Relaxed structures: Si0.9375Sn0.0625/Si0.28125Ge0.71875 on Si(001)

Each layer is strained to the substrate's lattice, and an alloy is one quasirandom cell.

A superlattice of the two layers (Ge33Si61Sn2), relaxed in r2SCAN:
96
Lattice="7.682 0 0 0 7.682 0 0 0 33.7182" pbc="T T T"
Si 3.85 3.836 0.701
Si 7.671 3.858 0.701
Si 0 7.663 0.73
Si 3.838 0.001 0.754
Si 1.923 3.847 2.032
Si 5.756 3.841 2.083
Si 1.917 7.673 2.103
Si 5.762 7.68 2.102
Si 1.927 1.954 3.408
Si 1.92 5.725 3.437
Si 5.752 1.924 3.456
Si 5.757 5.756 3.472
Si 0.021 1.947 4.765
Si 3.816 1.945 4.815
Si 0.017 5.732 4.82
Si 3.819 5.735 4.827
Si 0.109 0.029 6.083
Si 3.722 0.002 6.13
Si 0.002 3.805 6.198
Si 3.839 3.836 6.241
Si 1.892 0.029 7.578
Sn 5.777 0.027 7.597
Si 1.897 3.819 7.589
Si 5.785 3.806 7.598
Si 1.805 5.765 8.892
Si 1.915 1.928 9.01
Si 5.887 5.635 9.01
Si 5.759 2.039 9.128
Si 0.023 1.945 10.432
Si 3.813 1.956 10.443
Si 0.036 5.739 10.422
Sn 3.815 5.74 10.425
Si 0.004 0.004 11.78
Si 0.037 3.84 11.826
Si 3.842 0.12 11.876
Si 3.812 3.732 11.948
Si 1.906 0.026 13.192
Si 5.781 0.023 13.188
Si 5.795 3.824 13.209
Si 1.892 3.82 13.267
Si 5.765 5.773 14.55
Si 1.893 1.901 14.612
Si 5.794 1.914 14.586
Si 1.92 5.784 14.562
Si 3.849 1.931 15.928
Si 0.002 5.804 15.926
Si 3.842 5.755 15.921
Si 7.677 1.881 15.975
Ge 3.844 -0.001 17.344
Si 3.841 3.845 17.289
Ge 0.002 3.851 17.299
Si 0.001 7.675 17.357
Si 1.899 0.018 18.742
Ge 1.949 3.823 18.734
Ge 5.736 3.851 18.726
Si 5.786 7.674 18.729
Si 1.922 1.897 20.136
Ge 5.762 1.891 20.147
Ge 1.9 5.787 20.159
Ge 5.786 5.794 20.174
Ge 0.033 1.913 21.578
Ge 3.81 1.904 21.581
Si 0.008 5.77 21.592
Ge 3.837 5.776 21.601
Ge 3.838 3.84 23.035
Ge 0.006 3.871 23.006
Ge 0.032 7.652 23.04
Ge 3.809 7.681 23.068
Ge 1.912 3.854 24.488
Ge 5.773 3.851 24.484
Si 1.918 7.667 24.486
Ge 5.764 7.671 24.482
Ge 1.915 1.887 25.893
Ge 5.767 1.916 25.921
Ge 1.92 5.794 25.947
Ge 5.762 5.766 25.976
Ge 0.008 1.879 27.369
Ge 3.833 1.933 27.367
Si 3.829 5.75 27.372
Si 0.012 5.796 27.372
Ge 0.014 3.863 28.748
Si 3.826 3.868 28.754
Si 0.008 7.655 28.799
Ge 3.834 7.653 28.807
Si 1.891 0.011 30.203
Ge 1.943 3.827 30.207
Ge 5.738 3.854 30.163
Si 5.791 7.668 30.168
Si 1.918 1.892 31.594
Ge 5.761 1.889 31.576
Ge 1.892 5.79 31.635
Ge 5.79 5.792 31.617
Ge 0.018 1.913 33.03
Ge 3.819 1.898 33.027
Ge 3.848 5.779 33.057
Si 7.674 5.767 33.063
